Relaxed structures: C2/c Y2SiO5(10-1) on P4/nmm PrOI(001)

2 cells of Y2SiO5(10-1) on 10 of PrOI(001), with [010] along [130]; the film is strained by +3.9% and −3.2% in the plane and −0.4% along its normal. The learned potential PET-MAD placed the film on the substrate, for up to three pairs of terminations. DFT then relaxed up to 6 Å on each side of the interface, with the rest of the substrate held and the rest of the film rigid, and the same atoms of each slab alone.

The interface (40 I, 200 O, 40 Pr, 32 Si and 64 Y atoms), relaxed in r2SCAN+rVV10:
376
Lattice="4.1046 12.3139 0 -12.3139 4.1046 0 0 0 50.4" pbc="T T F"
I -10.259 4.103 6.511
I -6.155 4.103 6.511
I -2.05 4.103 6.511
I -10.26 8.208 6.511
I -6.155 8.208 6.511
I -2.05 8.208 6.511
I 2.054 8.208 6.511
I -6.155 12.312 6.511
I -2.05 12.312 6.511
I 2.054 12.312 6.511
Pr -4.101 2.047 8.448
Pr 0.004 2.047 8.448
Pr -8.206 6.152 8.448
Pr -4.101 6.152 8.448
Pr 0.004 6.152 8.448
Pr -8.206 10.256 8.448
Pr -4.101 10.256 8.448
Pr 0.004 10.256 8.448
Pr -8.206 14.361 8.448
Pr -4.101 14.361 8.448
O -2.05 2.049 9.655
O -12.31 4.103 9.656
O -8.205 4.103 9.656
O -4.1 4.103 9.656
O 0.004 4.103 9.656
O -10.259 6.154 9.655
O -6.154 6.154 9.655
O -2.05 6.154 9.655
O -8.205 8.208 9.656
O -4.1 8.208 9.656
O 0.004 8.208 9.656
O -10.259 10.259 9.655
O -6.154 10.259 9.655
O -2.049 10.258 9.655
O 2.055 10.258 9.655
O -8.205 12.313 9.656
O -4.1 12.313 9.656
O 0.004 12.313 9.656
O -6.154 14.363 9.655
O -2.05 14.363 9.655
Pr -10.262 4.105 10.873
Pr -6.157 4.105 10.873
Pr -2.052 4.105 10.873
Pr -10.262 8.209 10.873
Pr -6.157 8.209 10.873
Pr -2.052 8.209 10.873
Pr 2.052 8.209 10.873
Pr -6.157 12.314 10.873
Pr -2.052 12.314 10.873
Pr 2.052 12.314 10.873
I -4.105 2.052 12.752
I 0 2.052 12.752
I -8.209 6.157 12.752
I -4.105 6.157 12.752
I 0 6.157 12.752
I -8.209 10.262 12.752
I -4.105 10.262 12.752
I 0 10.262 12.752
I -8.209 14.366 12.752
I -4.105 14.366 12.752
I -10.262 4.105 15.873
I -6.157 4.105 15.873
I -2.052 4.105 15.873
I -10.262 8.209 15.873
I -6.157 8.209 15.873
I -2.052 8.209 15.873
I 2.052 8.209 15.873
I -6.157 12.314 15.873
I -2.052 12.314 15.873
I 2.052 12.314 15.873
Pr -4.105 2.052 17.752
Pr 0 2.052 17.752
Pr -8.209 6.157 17.752
Pr -4.105 6.157 17.752
Pr 0 6.157 17.752
Pr -8.209 10.262 17.752
Pr -4.105 10.262 17.752
Pr 0 10.262 17.752
Pr -8.209 14.366 17.752
Pr -4.105 14.366 17.752
O -6.155 2.06 18.928
O -12.312 4.105 18.923
O -8.208 4.111 18.931
O -4.104 4.107 18.943
O -10.263 6.16 18.941
O -6.158 6.161 18.932
O -2.05 6.154 18.94
O 2.045 6.155 18.931
O -8.209 8.211 18.94
O -4.103 8.209 18.943
O -0.002 8.203 18.93
O -2.058 10.258 18.926
O 2.054 10.261 18.914
O -8.212 12.313 18.923
O -4.107 12.307 18.926
O 0 12.326 18.919
O -6.157 14.367 18.91
O -2.053 2.06 18.959
O -0.007 4.103 18.958
O -6.154 10.257 18.955
Pr -10.261 4.09 20.111
Pr -6.164 4.108 20.111
Pr -2.061 4.118 20.131
Pr -10.263 8.213 20.116
Pr -6.153 8.2 20.119
Pr -2.044 8.21 20.11
Pr 2.05 8.219 20.114
Pr -6.162 12.333 20.106
Pr -2.055 12.316 20.106
Pr 2.055 12.297 20.1
I -8.264 10.287 21.946
I 0.028 10.329 21.915
I -4.142 14.348 21.948
I 0.005 1.958 22.018
I -4.167 2.057 22.015
I -8.191 6.203 22.029
I -4.102 6.161 22.013
I -4.059 10.269 22.038
I -8.182 14.356 21.983
I -0.002 6.162 22.072
O 2.291 9.332 24.656
O -2.476 3.069 24.766
O -8.935 4.33 24.769
O -0.545 9.011 24.765
O -6.809 10.557 24.789
O -6.833 2.372 24.901
O -4.861 8.461 24.908
O 0.355 3.483 24.953
Y -8.803 11.478 25.132
Y -4.644 3.392 25.163
Y -10.852 5.356 25.165
Y -2.639 9.521 25.167
O -9.742 9.629 25.447
O -2.236 11.59 25.421
O -7.718 15.802 25.442
O -4.307 5.452 25.452
Si 0.892 9.153 25.485
Si -1.107 3.118 25.607
Si -7.832 3.485 25.588
Si -5.779 9.635 25.602
Y 0.476 5.663 26.175
Y -6.05 6.622 26.177
Y 2.526 11.881 26.185
Y -3.983 12.754 26.166
O -0.753 1.651 26.28
O -6.704 4.456 26.297
O 1.262 7.785 26.337
O -4.594 10.558 26.294
O 0.856 10.397 26.576
O -1.203 4.206 26.84
O -8.46 6.749 26.798
O -1.541 6.987 26.811
O -6.528 8.799 26.809
O -6.373 12.901 26.802
O 0.522 13.169 26.802
O -4.462 14.926 26.781
O -4.08 3.412 27.314
O -10.394 4.988 27.313
Y -3.053 5.426 27.3
Y -8.733 8.919 27.309
O -2.006 9.563 27.313
O -8.34 11.155 27.31
Y -0.983 11.565 27.266
Y -6.674 15.068 27.301
Si -3.783 1.947 28.006
Si -9.27 5.986 27.997
Si -1.72 8.092 28
O 3.559 11.845 28.049
Si -7.208 12.144 27.987
O -3.144 12.13 28.035
O 1.528 5.67 28.056
O -5.216 5.981 28.052
Y -0.145 1.825 28.52
Y -6.297 3.925 28.517
Y 1.918 7.952 28.513
Y -4.235 10.072 28.525
O -8.273 13.213 28.647
O -5.265 1.769 28.687
O -10.341 7.033 28.675
O -3.211 7.922 28.677
O -2.503 1.904 28.984
O -8.232 5.251 28.988
O -0.447 8.057 28.987
O -6.178 11.409 28.988
O -0.59 11.561 29.537
O -2.652 5.41 29.553
O -8.395 8.752 29.564
O -6.339 14.915 29.558
O 1.519 9.799 29.847
O -7.685 2.664 29.862
O -0.533 3.63 29.873
O -5.631 8.823 29.866
Y 1.551 4.721 30.022
Y -4.609 6.726 30.011
Y 3.603 10.878 30.022
Y -2.557 12.883 30.011
O -0.15 0.814 30.478
O -5.695 4.725 30.483
Si -1.597 4.69 30.541
O 1.902 6.971 30.478
Si -7.116 8.663 30.548
Si 0.455 10.847 30.541
O -3.642 10.882 30.483
Si -5.064 14.82 30.548
Y -2.164 1.718 31.22
Y -7.849 5.226 31.237
Y -0.112 7.875 31.22
Y -5.797 11.383 31.237
O -0.534 5.675 31.304
O -6.933 7.235 31.321
O 1.518 11.832 31.304
O -4.881 13.392 31.321
O -9.323 3.623 31.729
O -2.434 3.915 31.707
O -7.271 9.78 31.729
O -0.382 10.072 31.707
O -4.392 1.949 31.878
O -9.821 6.358 31.855
O -2.34 8.106 31.878
O -7.769 12.515 31.855
O -4.238 6.344 32.285
O -10.161 8.9 32.276
O -2.185 12.501 32.285
O -8.109 15.057 32.276
Y -4.665 4.146 32.367
Y -11.292 4.75 32.352
Y -2.613 10.303 32.367
Y -9.239 10.907 32.352
Si -3.174 7.331 33.046
Si -9.972 7.469 33.042
Si -1.121 13.488 33.046
Si -7.919 13.626 33.042
O -1.134 1.144 33.104
O -6.675 5.051 33.11
O 0.919 7.301 33.104
O -4.623 11.208 33.11
Y -0.163 5.294 33.576
Y -6.32 7.303 33.568
Y 1.889 11.451 33.576
Y -4.268 13.46 33.568
O -6.282 2.223 33.747
O -4.229 8.38 33.747
O 0.872 3.229 33.763
O 2.924 9.386 33.763
O -2.138 6.593 34.038
O -8.697 7.373 34.026
O -0.085 12.75 34.038
O -6.645 13.53 34.026
O -4.361 3.993 34.607
O -10.92 4.771 34.597
O -2.309 10.15 34.607
O -8.867 10.928 34.597
O -8.827 2.986 34.883
O -1.617 4.027 34.875
O -6.774 9.143 34.883
O 0.435 10.184 34.875
Y -0.582 1.963 35.058
Y -6.736 4.063 35.069
Y 1.471 8.12 35.058
Y -4.684 10.22 35.069
O 0.385 6.119 35.529
O -6.384 6.313 35.525
O 2.437 12.276 35.529
O -4.332 12.47 35.525
Si -3.089 3.9 35.595
Si -9.884 4.032 35.588
Si -1.037 10.057 35.595
Si -7.831 10.189 35.588
Y -1.769 6.62 36.284
Y -8.399 7.217 36.267
Y 0.283 12.777 36.284
Y -6.346 13.374 36.267
O -2.906 2.472 36.368
O -8.821 5.017 36.351
O -0.854 8.629 36.368
O -6.768 11.174 36.351
O -3.244 5.017 36.776
O -8.669 9.414 36.754
O -1.191 11.174 36.776
O -6.617 15.571 36.754
O -10.626 7.447 36.925
O -3.741 7.752 36.902
O -8.574 13.605 36.925
O -1.689 13.909 36.902
O -0.211 1.581 37.332
O -6.134 4.137 37.323
O 1.842 7.738 37.332
O -4.081 10.294 37.323
Y 1.414 5.54 37.414
Y -5.212 6.144 37.399
Y 3.466 11.697 37.414
Y -3.16 12.301 37.399
Si 0.853 2.568 38.093
Si -5.944 2.706 38.089
Si 2.906 8.725 38.093
Si -3.892 8.863 38.089
O -0.596 6.446 38.157
O -7.368 6.642 38.151
O 1.456 12.602 38.157
O -5.316 12.799 38.151
Y -2.293 2.54 38.614
Y -8.45 4.636 38.623
Y -0.241 8.697 38.614
Y -6.398 10.793 38.623
O -7.415 2.571 38.81
O -0.202 3.617 38.794
O -5.363 8.728 38.81
O 1.85 9.774 38.794
O -4.666 2.611 39.074
O -10.41 5.957 39.09
O -2.614 8.768 39.074
O -8.358 12.114 39.09
O 1.743 5.386 39.637
O -4.851 6.115 39.631
O 3.795 11.543 39.637
O -2.798 12.272 39.631
O -9.863 3.431 39.932
O -2.726 4.346 39.935
O -7.811 9.588 39.932
O -0.673 10.503 39.935
Y -0.618 5.469 40.115
Y -6.794 7.446 40.107
Y 1.434 11.626 40.115
Y -4.742 13.603 40.107
O -2.253 1.603 40.601
O -7.854 5.37 40.606
Si -3.796 5.397 40.61
O -0.201 7.76 40.601
Si -9.295 9.416 40.613
O -5.801 11.527 40.606
Si -1.743 11.555 40.61
Si -7.243 15.573 40.613
O -2.678 6.405 41.277
O -9.022 7.939 41.285
O -0.625 12.562 41.277
O -6.97 14.096 41.285
Y -4.325 2.473 41.351
Y -10.02 5.921 41.37
Y -2.273 8.63 41.351
Y -7.967 12.078 41.37
O -4.566 4.649 41.842
O -2.513 10.806 41.842
O -11.504 4.315 41.852
O -9.451 10.472 41.852
O -6.473 2.633 42.016
O 0.475 2.971 42.038
O -4.42 8.79 42.016
O 2.527 9.129 42.038
O 0.025 5.586 42.297
O -6.359 6.973 42.296
O 2.077 11.743 42.297
O -4.307 13.13 42.296
Y -1.241 1.535 42.496
Y -6.993 4.81 42.496
Y 0.812 7.692 42.496
Y -4.941 10.967 42.496
Si 0.37 4.2 43.139
Si -5.242 7.878 43.123
Si 2.423 10.357 43.139
Si -3.19 14.035 43.123
O -3.337 1.672 43.207
O -8.745 5.972 43.217
O -1.285 7.829 43.207
O -6.693 12.128 43.217
Y -2.289 5.974 43.427
Y -8.435 8.061 43.426
Y -0.236 12.131 43.427
Y -6.382 14.218 43.426
O -8.304 2.816 43.819
O -1.091 3.947 43.844
O -6.251 8.973 43.819
O 0.961 10.104 43.844
O -4.226 6.912 43.918
O -10.545 8.472 43.925
O -2.174 13.069 43.918
O -8.493 14.629 43.925

The strained slab of C2/c Y2SiO5(10-1) alone (160 O, 32 Si and 64 Y atoms), relaxed in r2SCAN+rVV10:
256
Lattice="4.1046 12.3139 0 -12.3139 4.1046 0 0 0 33.6" pbc="T T F"
O 0.192 2.83 7.058
O 2.244 8.986 7.057
O -2.623 2.663 7.327
O -8.867 4.31 7.324
O -0.571 8.82 7.327
O -6.815 10.466 7.324
O -4.806 8.422 7.557
O -2.754 14.579 7.557
Y -4.682 3.216 7.835
Y -10.801 5.282 7.759
Y -2.629 9.373 7.835
Y -8.749 11.439 7.759
Si -1.158 2.973 7.949
Si 0.894 9.13 7.949
O -4.356 5.307 8.033
O -2.304 11.464 8.033
O -9.864 9.668 8.094
O -7.812 15.826 8.094
Si -7.861 3.409 8.199
Si -5.809 9.565 8.199
O -1.218 4.401 8.781
Y 0.41 5.931 8.832
Y -6.087 6.527 8.764
O 0.835 10.559 8.781
Y 2.462 12.089 8.832
Y -4.035 12.684 8.764
O -6.744 4.351 8.978
O -4.692 10.508 8.978
O -0.832 1.819 9.105
O 1.22 7.976 9.106
O -6.644 8.694 9.32
O -4.591 14.851 9.32
O -8.52 6.684 9.372
O -6.468 12.841 9.372
O -1.635 7.024 9.516
O 0.417 13.181 9.516
Y -3.062 5.361 9.831
Y -1.01 11.518 9.831
Y -8.823 8.859 9.927
Y -6.771 15.016 9.926
O -4.063 3.391 9.977
O -10.418 4.931 9.981
O -2.011 9.548 9.977
O -8.366 11.088 9.981
Si -9.286 5.947 10.612
O -5.183 5.993 10.641
Si -7.234 12.104 10.612
O -3.13 12.15 10.641
Si -3.81 1.95 10.729
O 1.447 5.692 10.697
Si -1.758 8.107 10.729
O 3.499 11.849 10.697
Y -0.103 1.803 11.19
Y -6.295 3.928 11.179
Y 1.949 7.96 11.19
Y -4.242 10.085 11.179
O -10.326 7.051 11.267
O -8.274 13.208 11.267
O -5.265 1.853 11.463
O -3.213 8.01 11.463
O -8.231 5.269 11.624
O -6.179 11.426 11.624
O -2.503 1.897 11.658
O -0.451 8.053 11.658
O -2.651 5.398 12.147
O -0.598 11.555 12.148
O -8.416 8.763 12.198
O -6.364 14.92 12.198
O -7.713 2.671 12.493
O -0.546 3.655 12.48
O -5.66 8.828 12.493
O 1.506 9.812 12.48
Y 1.531 4.729 12.662
Y -4.629 6.734 12.651
Y 3.583 10.886 12.662
Y -2.577 12.891 12.651
O -0.17 0.822 13.118
O -5.715 4.733 13.122
O 1.882 6.979 13.118
O -3.663 10.89 13.122
Si -1.617 4.698 13.181
Si -7.137 8.671 13.188
Si 0.435 10.855 13.181
Si -5.084 14.827 13.188
Y -2.185 1.726 13.86
Y -7.869 5.234 13.877
O -0.554 5.683 13.944
Y -0.132 7.883 13.86
Y -5.817 11.391 13.877
O 1.498 11.84 13.944
O -6.953 7.243 13.961
O -4.901 13.399 13.961
O -2.455 3.923 14.347
O -0.402 10.08 14.347
O -9.344 3.63 14.369
O -7.291 9.787 14.369
O -4.412 1.957 14.518
O -9.841 6.366 14.495
O -2.36 8.114 14.518
O -7.789 12.523 14.495
O -4.258 6.352 14.925
O -10.181 8.908 14.916
O -2.206 12.509 14.925
O -8.129 15.065 14.916
Y -4.686 4.154 15.007
Y -11.312 4.758 14.992
Y -2.633 10.311 15.007
Y -9.26 10.915 14.992
O -1.154 1.151 15.745
O -6.696 5.059 15.75
Si -3.194 7.339 15.686
O 0.898 7.308 15.745
Si -9.992 7.477 15.682
O -4.643 11.216 15.75
Si -1.142 13.496 15.686
Si -7.94 13.634 15.682
Y -0.184 5.302 16.216
Y -6.341 7.311 16.207
Y 1.869 11.459 16.216
Y -4.288 13.468 16.207
O -6.302 2.231 16.387
O 0.851 3.237 16.403
O -4.25 8.388 16.387
O 2.904 9.394 16.403
O -2.158 6.601 16.678
O -8.717 7.381 16.666
O -0.106 12.757 16.678
O -6.665 13.538 16.666
O -4.381 4.001 17.247
O -10.94 4.779 17.237
O -2.329 10.158 17.247
O -8.888 10.936 17.237
O -8.847 2.994 17.523
O -1.638 4.035 17.515
O -6.795 9.151 17.523
O 0.415 10.192 17.515
Y -0.602 1.971 17.698
Y -6.756 4.071 17.709
Y 1.45 8.128 17.698
Y -4.704 10.228 17.709
Si -3.109 3.908 18.235
Si -9.904 4.039 18.228
O 0.365 6.127 18.169
O -6.405 6.321 18.165
Si -1.057 10.065 18.235
Si -7.852 10.196 18.228
O 2.417 12.284 18.169
O -4.352 12.477 18.165
Y -1.79 6.628 18.924
Y -8.419 7.225 18.907
Y 0.263 12.785 18.924
Y -6.367 13.382 18.907
O -2.926 2.48 19.008
O -8.841 5.024 18.991
O -0.874 8.637 19.008
O -6.789 11.181 18.991
O -3.264 5.024 19.416
O -8.689 9.422 19.394
O -1.212 11.181 19.416
O -6.637 15.579 19.394
O -3.762 7.76 19.542
O -1.709 13.917 19.542
O -10.647 7.455 19.565
O -8.594 13.612 19.565
O -0.231 1.589 19.972
O -6.154 4.145 19.963
Y -5.232 6.152 20.039
O 1.821 7.746 19.972
O -4.102 10.302 19.963
Y -3.18 12.309 20.039
Y 1.394 5.548 20.054
Y 3.446 11.705 20.054
Si 0.833 2.576 20.733
Si -5.965 2.714 20.729
Si 2.885 8.733 20.733
Si -3.912 8.871 20.729
O -0.616 6.453 20.797
O -7.388 6.65 20.791
O 1.436 12.61 20.797
O -5.336 12.807 20.791
Y -2.313 2.548 21.254
Y -8.47 4.644 21.263
Y -0.261 8.705 21.254
Y -6.418 10.801 21.263
O -0.222 3.625 21.434
O 1.83 9.782 21.434
O -7.435 2.579 21.45
O -5.383 8.736 21.45
O -4.686 2.619 21.713
O -10.431 5.965 21.73
O -2.634 8.775 21.713
O -8.378 12.122 21.73
O 1.722 5.394 22.277
O -4.871 6.123 22.271
O 3.775 11.551 22.277
O -2.819 12.28 22.271
O -9.883 3.439 22.573
O -2.746 4.353 22.576
O -7.831 9.596 22.573
O -0.694 10.51 22.576
Y -6.815 7.454 22.747
Y -4.762 13.611 22.747
Y -0.639 5.476 22.755
Y 1.414 11.633 22.755
O -2.274 1.611 23.241
O -7.874 5.378 23.246
Si -3.816 5.405 23.25
O -0.221 7.768 23.241
O -5.822 11.535 23.246
Si -1.764 11.562 23.25
Si -9.316 9.424 23.253
Si -7.263 15.581 23.253
O -2.698 6.413 23.917
O -9.042 7.947 23.925
O -0.646 12.57 23.917
O -6.99 14.104 23.925
Y -4.346 2.481 23.991
Y -10.04 5.929 24.01
Y -2.293 8.638 23.991
Y -7.987 12.086 24.01
O -11.524 4.323 24.492
O -4.586 4.657 24.482
O -9.472 10.48 24.492
O -2.534 10.814 24.482
O -6.493 2.641 24.656
O 0.455 2.979 24.678
O -4.441 8.798 24.656
O 2.507 9.136 24.678
O 0.005 5.594 24.937
O -6.38 6.981 24.936
O 2.057 11.751 24.937
O -4.327 13.138 24.936
Y -1.261 1.543 25.136
Y -7.014 4.818 25.136
Y 0.791 7.7 25.136
Y -4.961 10.975 25.136
O -3.357 1.68 25.847
Si 0.35 4.207 25.779
O -1.305 7.837 25.847
Si -5.262 7.886 25.763
Si 2.402 10.365 25.779
Si -3.21 14.043 25.763
O -8.766 5.979 25.857
O -6.713 12.136 25.857
Y -2.309 5.982 26.067
Y -8.455 8.069 26.066
Y -0.257 12.139 26.067
Y -6.403 14.225 26.066
O -8.324 2.824 26.459
O -1.111 3.955 26.484
O -6.272 8.981 26.459
O 0.941 10.112 26.484
O -4.247 6.92 26.558
O -10.566 8.48 26.565
O -2.194 13.077 26.558
O -8.513 14.637 26.565
